Relaxed structures: Pt3Bi on amorphous HfSiO4

The learned potential PET-MAD made the oxide and the electrode by melting and quenching. DFT then relaxed the atoms toward forces of 0.1 eV/Å.

A periodic stack of oxide and electrode (Bi15Hf19O76Pt45Si19), relaxed in r2SCAN:
174
Lattice="10.5 0 0 0 10.5 0 0 0 26.746" pbc="T T T"
O 4.904 3.835 0.444
Si 6.024 6.807 0.414
O 2.814 8.421 0.412
Si 6.529 3.838 0.546
Si 3.317 4.181 0.451
O 6.888 5.42 0.452
Si 2.461 10.014 0.486
O 2.813 5.725 0.714
O 6.983 8 0.901
Si 9.948 10.391 1.114
O 6.335 0.307 1.194
O 10.14 6.11 1.166
O 3.591 0.302 1.326
Si 3.243 7.157 1.391
O 1.102 10.343 1.444
O 4.84 6.911 1.544
O 2.774 3.387 1.78
O 9.218 9.166 1.844
O 7.168 3.302 1.942
Si 4.973 0.417 2.14
O 9.644 1.163 2.084
Hf 7.326 9.179 2.395
O 10.486 3.33 2.653
O 2.533 7.511 2.789
Hf 10.43 5.294 2.899
O 5.223 9.521 2.992
Hf 8.533 2.6 3.118
O 4.829 1.604 3.188
Hf 0.877 1.268 3.332
Si 2.794 3.837 3.312
O 7.614 0.533 3.595
O 1.862 5.114 3.607
O 4.239 4.106 4.01
O 2.332 2.482 4.124
O 8.83 4.565 4.059
O 7.118 8.053 4.128
O 0.137 6.812 4.333
O 4.546 6.933 4.49
O 1.271 10.343 4.521
O 9.929 1.756 4.696
Hf 2.36 7.064 4.745
O 7.316 2.632 4.94
Hf 5.044 8.84 4.903
Si 7.128 0.987 5.071
Hf 4.251 2.041 5.112
O 5.638 0.458 5.438
Hf 4.768 5.221 5.608
O 3.209 8.808 5.553
Si 7.32 7.495 5.667
O 6.936 5.871 5.862
Si 10.192 7.05 5.892
Hf 8.386 4.346 5.98
O 2.979 5.699 6.109
O 8.815 7.877 6.115
O 8.148 0.496 6.225
Si 9.55 1.328 6.244
O 3.102 1.013 6.319
O 5.016 3.38 6.355
O 0.992 7.893 6.363
O 9.84 5.581 6.495
O 6.176 8.288 6.466
Hf 1.816 10.048 6.488
O 9.269 2.788 6.913
O 0.143 0.488 6.998
Bi 4.65 1.86 8.863
Pt 8.704 3.361 8.924
Bi 4.258 6.942 8.983
Bi 0.82 4.162 9.213
Pt 2.089 10.113 9.472
Bi 0.525 7.857 9.612
Bi 7.103 8.648 9.922
Pt 4.323 4.383 9.963
Bi 10.289 0.867 10.145
Pt 2.337 2.265 10.442
Pt 6.594 3.078 10.416
Pt 6.465 5.953 10.387
Pt 2.258 5.99 10.683
Pt 4.194 0.27 11.038
Pt 3.243 8.355 11.144
Pt 8.713 4.462 11.236
Pt 8.86 7.087 11.257
Pt 0.858 4.107 11.974
Pt 0.522 9.341 12.097
Pt 6.42 1.036 12.221
Pt 5.616 8.861 12.202
Pt 8.317 9.619 12.179
Bi 4.374 2.978 12.353
Pt 4.492 6.272 12.355
Pt 0.811 1.533 12.618
Pt 0.622 6.727 12.602
Pt 7.1 5.873 13.042
Bi 8.68 2.361 13.102
Bi 2.826 10.34 13.546
Pt 9.584 4.903 13.841
Bi 8.694 7.775 14.349
Pt 9.826 0.107 14.408
Bi 2.536 5.767 14.35
Pt 5.135 4.665 14.468
Pt 6.504 10.003 14.517
Pt 5.291 7.503 14.578
Pt 6.385 2.171 14.666
Pt 1.158 3.339 14.664
Pt 0.999 8.42 14.692
Pt 3.556 2.243 14.827
Pt 7.575 4.617 15.518
Pt 3.387 9.182 16.025
Pt 8.814 2.072 16.059
Pt 9.917 4.556 16.536
Pt 5.091 0.729 16.575
Pt 8.463 9.837 16.64
Pt 6.032 8.683 16.791
Pt 0.776 10.048 16.777
Pt 5.806 6.069 16.891
Pt 3.235 6.756 16.874
Pt 8.357 6.845 16.907
Pt 0.596 6.956 16.87
Pt 5.716 3.399 16.993
Pt 0.689 2.192 17.172
Pt 3.284 2.516 17.483
Pt 1.794 4.654 17.512
Bi 7.243 1.355 18.123
Bi 2.894 0.049 18.381
Bi 9.824 8.555 18.585
Bi 4.214 4.862 18.822
Hf 0.191 2.869 19.649
O 9.399 4.309 20.028
O 9.718 1.356 20.398
O 9.022 6.911 20.599
O 1.763 2.606 20.73
Si 8.548 5.318 20.946
O 6.949 5.144 20.952
O 3.782 4.042 21.493
O 7.533 0.637 21.597
Si 9.027 1.259 21.879
O 5.841 2.6 22.035
Si 2.585 3.113 22.05
Si 9.587 7.107 22.154
Hf 5.592 4.545 22.309
O 0.66 7.376 22.31
O 8.908 2.757 22.518
O 9.157 5.535 22.497
Si 6.344 1.187 22.561
O 5.169 0.103 22.739
O 9.775 0.3 22.929
O 1.55 4.052 22.88
O 8.75 8.207 22.977
O 3.004 1.895 23.073
O 4.425 5.896 23.388
O 6.288 7.711 23.49
O 1.75 9.82 23.46
Hf 3.58 0.174 23.927
O 6.795 4.483 23.886
Hf 1.688 7.812 23.937
O 7.1 1.544 24.024
O 3.722 8.327 24.112
Si 4.92 7.19 24.176
Si 7.674 8.157 24.2
Hf 8.258 3.373 24.312
Hf 0.232 0.167 24.63
Hf 1.043 3.931 24.725
O 0.104 2.164 24.796
O 1.216 6.067 24.96
O 7.407 9.539 24.985
O 0.265 8.427 25.208
O 9.63 4.616 25.28
O 8.24 7.087 25.271
O 4.842 0.533 25.462
O 2.144 0.139 25.795
Hf 6.688 0.655 25.811
O 5.254 6.963 25.758
O 2.584 3.613 25.913
Hf 9.983 6.544 25.965
O 7.201 2.814 26.194
O 9.531 0.167 26.36

A periodic stack of oxide and electrode (Bi15Hf19O76Pt45Si19), relaxed in r2SCAN:
174
Lattice="10.5 0 0 0 10.5 0 0 0 26.5629" pbc="T T T"
O 6.365 1.585 0.035
O 6.039 7.147 0.033
Hf 5.702 3.588 0.143
O 4.288 0.249 0.223
O 9.251 8.742 0.281
O 9.409 1.114 0.536
O 6.627 9.646 0.631
O 4.43 5.22 0.891
O 2.058 9.177 0.865
Si 5.705 0.442 1.014
Hf 2.596 0.842 1.214
Si 6.126 8.207 1.268
O 3.389 2.658 1.402
O 9.499 6.507 1.413
O 2.31 6.769 1.398
O 0.791 4.165 1.53
Hf 2.666 4.501 1.776
O 4.67 8.368 1.903
Si 9.732 1.242 2.119
O 6.198 3.734 2.077
O 7.265 7.848 2.325
O 0.862 1.028 2.426
Hf 9.656 4.638 2.483
Hf 9.069 8.466 2.533
O 5.638 0.721 2.573
O 9.259 2.679 2.679
Hf 2.837 8.2 2.726
O 9.052 10.412 2.778
O 3.108 10.326 3.004
Si 6.32 4.599 3.391
O 5.515 6.021 3.412
O 0.935 8.642 3.53
O 2.886 4.356 3.723
O 7.894 5.035 3.727
O 0.131 5.434 3.952
Hf 4.973 10.473 4.339
Hf 1.652 0.45 4.45
O 3.585 7.374 4.392
O 9.144 8.087 4.49
O 5.741 8.695 4.545
Si 5.202 7.15 4.588
O 6.059 3.844 4.824
O 1.543 2.356 4.862
Si 0.134 8.454 4.984
Si 2.43 3.693 5.13
O 3.296 0.146 5.448
O 5.974 1.076 5.608
Si 0.287 5.657 5.552
O 0.412 9.899 5.659
Hf 7.444 5.161 5.835
O 5.97 6.521 5.901
O 0.712 7.217 5.862
O 1.516 4.717 6.034
O 3.67 3.291 6.092
O 9.383 5.338 6.267
Hf 5.481 2.669 6.566
O 6.974 3.836 7.167
Bi 1.937 8.997 8.209
Bi 8.887 1.185 8.273
Bi 1.737 2.322 8.34
Bi 6.066 9.407 8.439
Bi 3.742 5.929 8.815
Pt 3.877 0.31 9.135
Bi 7.809 5.821 9.059
Pt 6.323 1.573 9.253
Pt 10.099 9.561 9.411
Pt 4.069 2.977 9.5
Pt 1.783 4.553 9.962
Pt 10.355 2.47 10.415
Pt 5.657 4.854 10.444
Pt 0.99 7.37 10.351
Pt 3.591 8.303 10.361
Pt 7.912 3.405 10.527
Pt 1.614 0.344 10.591
Pt 6.158 7.506 10.558
Pt 9.852 5.159 10.785
Pt 8.879 7.607 10.806
Pt 8.383 0.66 10.998
Pt 5.969 10.072 11.159
Pt 5.793 2.3 11.79
Pt 2.995 6.203 11.855
Bi 3.063 2.059 12.035
Pt 10.399 9.431 12.075
Pt 1.107 3.933 12.487
Pt 2.461 9.327 12.813
Pt 4.922 8.006 12.963
Bi 5.329 5.19 13.126
Bi 7.705 8.713 13.071
Bi 10.071 1.343 13.318
Pt 4.636 0.192 13.434
Pt 7.31 0.933 13.55
Bi 8.882 4.603 13.658
Bi 0.88 7.175 13.666
Pt 2.761 5.073 14.279
Pt 4.479 2.763 14.398
Pt 7.146 6.604 14.684
Pt 1.674 2.753 14.825
Pt 7.082 3.022 15.116
Pt 4.5 8.869 15.515
Pt 1.851 8.851 15.627
Pt 3.124 0.666 15.737
Pt 0.441 0.66 15.858
Pt 5.788 0.668 15.915
Pt 9.624 6.163 15.854
Pt 8.413 0.686 16.028
Pt 5.071 4.843 16.044
Pt 9.68 8.818 16.015
Pt 9.744 3.337 16.11
Pt 7.096 8.874 16.072
Pt 3.299 6.723 16.315
Pt 1.328 4.952 16.568
Pt 7.546 4.982 16.896
Pt 4.449 2.537 17.172
Pt 1.798 2.467 17.4
Bi 5.741 7.082 17.635
Bi 0.921 7.384 17.738
Bi 7.263 2.504 17.936
Si 3.778 2.526 19.328
O 2.186 2.36 19.757
O 4.376 3.917 19.929
O 3.453 9.204 20.26
O 4.581 1.454 20.398
O 7.251 3.136 20.951
O 2.014 6.84 20.984
O 4.662 6.999 21.138
Si 3.285 7.851 21.089
Hf 5.364 3.217 21.508
O 10.112 2.499 21.605
Hf 1.518 2.477 21.686
Hf 3.998 0.008 21.755
O 8.213 0.339 22.15
O 1.913 0.507 22.195
O 1.815 4.436 22.243
O 5.812 9.747 22.197
Si 1.45 5.999 22.287
O 6.919 6.136 22.315
Hf 8.32 2.297 22.385
O 3.604 2.6 22.542
O 10.407 6.326 22.505
Si 5.37 6.397 22.476
O 4.75 4.88 22.611
O 3.098 8.575 22.581
Si 7.313 9.704 22.851
O 8.142 8.335 23.015
O 6.167 2.04 23.092
Hf 8.612 6.417 23.322
O 8.536 4.208 23.63
O 2.432 6.346 23.596
O 4.872 7.315 23.754
O 3.857 0.21 23.896
O 1.412 2.407 23.927
Hf 3.447 4.014 23.988
Si 3.271 7.724 24.034
Hf 1.731 0.246 24.192
O 7.061 10.157 24.473
O 10.372 10.222 24.544
Hf 5.46 1.041 24.635
O 8.506 1.886 24.586
O 2.308 8.789 24.906
Si 8.668 3.443 25.073
O 5.102 5.069 25.148
O 4.49 2.71 25.195
O 8.786 6.563 25.286
Si 1.143 2.948 25.468
Hf 8.813 10.489 25.634
O 10.171 3.551 25.686
O 2.233 4.122 25.676
O 3.475 7.109 25.778
O 0.702 7.149 26
O 1.559 1.451 26.099
O 7.561 3.947 26.128
Si 4.787 6.216 26.224
Si 9.661 7.182 26.472
Si 2.077 7.811 26.535

A periodic stack of oxide and electrode (Bi15Hf19O76Pt45Si19), relaxed in r2SCAN:
174
Lattice="10.5 0 0 0 10.5 0 0 0 27.0286" pbc="T T T"
O 9.478 3.59 0.042
Hf 1.833 9.356 0.07
O 3.915 9.992 0.06
Si 8.965 8.867 0.176
O 5.714 7.902 0.276
O 2.065 3.12 0.365
O 8.619 10.455 0.35
Hf 7.656 4.248 0.57
O 4.551 1.811 0.997
O 1.44 0.399 1.127
Hf 0.284 4.469 1.107
O 7.323 2.153 1.397
O 2.754 7.986 1.415
O 8.549 8.064 1.515
Si 7.761 0.56 1.569
Hf 4.878 8.887 1.734
Hf 2.517 1.849 1.872
O 6.067 4.458 1.907
O 8.916 5.154 1.913
O 6.402 10.259 1.956
O 0.545 6.696 2.137
Hf 5.665 2.669 2.594
O 0.809 2.993 2.553
Si 1.88 7.459 2.71
O 8.802 0.557 2.842
O 3.688 10.279 2.796
Hf 9.125 6.886 2.975
O 3.724 3.101 3.052
O 4.995 7.467 3.084
O 1.602 8.858 3.577
O 2.496 6.367 3.731
Si 2.68 10.024 4.04
O 2.142 1.133 4.105
Hf 5.427 5.867 4.141
O 7.359 6.683 4.076
O 9.062 8.649 4.17
Si 8.985 10.273 4.246
O 5.361 1.595 4.339
Hf 0.282 2.311 4.363
O 6.5 4.015 4.415
O 9.023 3.126 4.502
O 10.208 6.086 4.688
O 10.191 0.51 4.995
Hf 3.567 2.758 5.097
O 7.592 10.31 5.094
O 3.899 4.721 5.26
O 1.596 3.432 5.412
Si 7.75 3.587 5.388
Hf 1.866 5.6 5.491
Hf 7.31 8.217 5.488
O 3.344 9.62 5.457
O 5.524 7.037 5.797
Hf 6.005 0.927 6.066
Si 9.49 5.97 6.181
O 8.299 4.841 6.276
O 7.298 2.392 6.386
O 2.739 6.929 6.588
O 8.66 7.332 6.605
O 5.92 9.423 6.576
O 4.324 1.839 6.682
Hf 4.169 8.266 6.736
O 0.326 5.59 6.994
Bi 9.432 2.961 8.748
Bi 6.454 6.072 8.914
Bi 10.469 8.466 8.927
Bi 2.203 5.173 9.255
Pt 4.774 8.305 9.338
Bi 4.288 1.523 9.538
Pt 5.827 3.686 10.171
Pt 2.341 7.805 10.286
Pt 6.223 10.319 10.415
Pt 8.424 4.678 10.527
Pt 8.847 10.01 10.479
Pt 7.788 1.971 10.591
Pt 0.07 6.328 10.604
Pt 8.182 7.433 10.568
Pt 0.538 3.674 10.813
Pt 4.314 6.002 10.802
Pt 1.016 10.007 10.948
Pt 3.699 9.939 11.349
Pt 2.309 1.795 11.5
Pt 10.041 1.442 11.851
Pt 5.88 8.125 11.91
Bi 3.927 3.725 12.292
Pt 6.644 5.6 12.269
Pt 6.459 2.929 12.78
Pt 5.776 0.412 13.119
Bi 8.187 9.265 13.102
Pt 1.675 8.779 13.247
Pt 8.841 4.225 13.285
Bi 0.499 6.064 13.392
Pt 0.885 3.113 13.462
Bi 3.795 7.065 13.458
Pt 3.18 0.504 13.798
Pt 8.387 1.382 13.91
Pt 0.493 0.564 14.219
Pt 2.907 4.695 14.559
Pt 5.887 8.537 14.566
Pt 4.684 2.486 14.859
Bi 7.057 5.916 14.927
Pt 10.035 8.563 14.919
Pt 3.246 8.884 15.424
Pt 7.274 3.21 15.523
Pt 9.897 3.293 15.779
Pt 9.728 5.994 15.789
Pt 6.585 0.476 15.971
Pt 2.065 2.509 15.953
Pt 9.203 0.396 16.303
Pt 5.068 4.657 16.48
Pt 7.817 8.204 16.48
Pt 1.544 5.041 16.736
Pt 1.362 10.433 16.694
Pt 3.948 0.688 16.758
Pt 1.162 7.644 16.804
Pt 5.333 8.913 17.132
Pt 3.551 6.697 17.156
Bi 6.018 2.415 17.82
Bi 0.249 2.117 18.01
Bi 6.073 6.56 18.232
Bi 9.747 8.967 18.176
Bi 3.032 9.207 18.633
Pt 3.436 2.334 18.711
O 0.489 4.849 19.896
O 3.017 3.635 20.33
O 8.514 4.044 20.323
O 8.808 6.703 20.256
O 7.626 9.51 20.271
Si 9.54 5.283 20.56
O 5.487 0.625 20.933
Si 1.759 4.509 20.889
O 6.049 3.463 21.02
O 7.942 1.591 21.078
Si 7.039 0.233 21.159
Hf 4.484 2.358 21.285
Si 7.612 3.163 21.346
O 2.294 5.929 21.45
Hf 7.898 7.977 21.548
O 1.221 3.59 22.135
O 9.879 5.345 22.122
O 6.202 7.179 22.146
O 2.159 8.397 22.418
O 7.299 9.982 22.646
O 2.457 1.378 22.72
Si 2.324 6.835 22.787
O 7.964 3.543 22.888
O 3.717 3.515 23.025
O 9.228 7.702 22.986
Si 2.182 2.917 23.23
O 5.661 1.855 23.299
Si 9.924 6.296 23.409
O 3.828 6.6 23.434
Si 5.452 6.656 23.485
Hf 2.614 9.999 23.457
O 4.485 9.682 23.716
O 6.094 5.124 23.758
O 1.031 6.437 23.755
Hf 6.072 0.139 24.124
Si 7.628 4.472 24.172
O 8.871 5.493 24.418
O 1.672 3.226 24.724
Hf 4.993 3.329 24.666
O 5.977 7.497 24.749
O 1.882 9.802 25.166
O 7.017 3.539 25.387
O 4.095 1.704 25.463
O 3.761 4.437 25.733
O 8.02 8.335 25.986
O 6.176 0.46 26.096
Si 2.22 4.058 26.055
Si 6.727 7.364 26.209
O 1.254 5.254 26.551
O 7.195 5.868 26.563
Si 4.711 0.843 26.698
O 0.019 8.648 26.905
